Relaxed surfaces of Mn2MgZn (F-43m)

Miller indices refer to the conventional cell with roughly a = 6.2 Å. A slab's termination, or an adsorbate's site, needn't be the most stable one. Unless it was free, the lattice is the bulk crystal's, which may come from another functional.

A (110) slab (5 Mg, 10 Mn and 5 Zn atoms), relaxed in r2SCAN:
20
Lattice="4.431 0 0 0 6.2663 0 0 0 23.1819" pbc="T T F"
Mg 0 3.124 6.887
Mn 0 0.043 7.204
Mn 2.215 1.403 7.23
Zn 2.215 4.854 7.312
Mn 0 4.621 9.214
Mn 2.215 3.105 9.294
Zn 0 1.624 9.352
Mg 2.215 6.265 9.525
Mn 2.215 1.665 11.591
Mg 0 3.184 11.591
Zn 2.215 4.615 11.591
Mn 0 6.265 11.591
Mg 2.215 6.265 13.657
Zn 0 1.624 13.83
Mn 2.215 3.105 13.887
Mn 0 4.621 13.968
Zn 2.215 4.854 15.869
Mn 0 0.043 15.978
Mn 2.215 1.403 15.951
Mg 0 3.124 16.295

A (100) slab (8 Mg, 16 Mn and 8 Zn atoms, net moment 0.6 μB), relaxed in r2SCAN with the first 12 atoms held:
32
Lattice="4.431 0 0 0 8.8619 0 0 0 26.8527" pbc="T T F"
Mg 0 0 11.86
Mn 2.215 2.215 11.86
Mg 0 4.431 11.86
Mn 2.215 6.646 11.86
Zn 2.215 0 13.426
Mn 0 2.215 13.426
Zn 2.215 4.431 13.426
Mn 0 6.646 13.426
Mn 0 0 14.993
Mg 2.215 2.215 14.993
Mn 0 4.431 14.993
Mg 2.215 6.646 14.993
Mg 2.215 8.305 7.125
Mn 0 6.647 7.55
Zn 2.215 5.357 7.751
Mg 2.215 2.262 8.555
Mn 0 0.152 8.753
Mn 0 4.355 8.819
Mn 2.215 8.622 10.093
Mn 2.215 4.535 10.241
Zn 0 2.235 10.326
Zn 0 6.669 10.256
Zn 0 2.343 16.479
Mn 2.215 4.349 16.576
Mn 2.215 8.771 16.643
Zn 0 6.769 16.671
Mn 2.215 2.138 18.017
Mn 2.215 6.396 18.085
Mn 0 0.547 18.263
Mg 0 4.35 18.349
Zn 2.215 8.648 19.368
Mg 0 7.086 19.826

A (331) slab (8 Mg, 16 Mn and 8 Zn atoms, net moment 0.4 μB), relaxed in r2SCAN with the first 12 atoms held:
32
Lattice="4.431 0 0 2.2155 9.6571 0 0 0 25.4614" pbc="T T F"
Mn 4.431 7.116 10.754
Zn 2.215 5.591 11.113
Mg 4.431 4.066 11.473
Mn 2.215 2.541 11.832
Mn 4.431 1.017 12.192
Zn 4.431 9.149 12.551
Mg 2.215 7.624 12.91
Mn 4.431 6.099 13.27
Mn 2.215 4.574 13.629
Zn 4.431 3.05 13.989
Mg 2.215 1.525 14.348
Mn 0 0 14.707
Mg 4.431 2.996 7.137
Mn 2.215 1.284 7.521
Mn 4.431 0.029 7.945
Mg 2.215 6.564 8.29
Zn 4.431 8.24 8.343
Mn 2.215 3.577 9.13
Mn 4.431 5.101 9.055
Zn 4.431 2.077 9.705
Mg 2.215 0.525 10.112
Mn 2.215 8.528 10.289
Mn 4.431 8.108 15.09
Zn 2.215 6.657 15.428
Mg 4.431 4.972 15.701
Mn 4.431 1.989 16.5
Zn 2.215 0.525 16.738
Mn 2.215 3.317 16.756
Mg 2.215 8.691 17.395
Mn 4.431 6.972 17.531
Mn 2.215 5.67 17.898
Zn 4.431 4.21 18.127

A (111) slab (3 Mg, 6 Mn and 3 Zn atoms, net moment 0.2 μB), relaxed in r2SCAN with the first 4 atoms held:
12
Lattice="4.431 0 0 -2.2155 3.8373 0 0 0 24.2691" pbc="T T F"
Mg 2.215 1.279 10.778
Mn 0 0 11.682
Mn 0 2.558 12.587
Zn 2.215 1.279 13.491
Mg 0 2.558 7.046
Mn 2.215 1.279 8.165
Mn 0 0 8.799
Zn 0 2.558 9.78
Mg 0 0 14.407
Mn 0 2.558 15.923
Mn 2.215 1.279 16.178
Zn 0 0 16.952
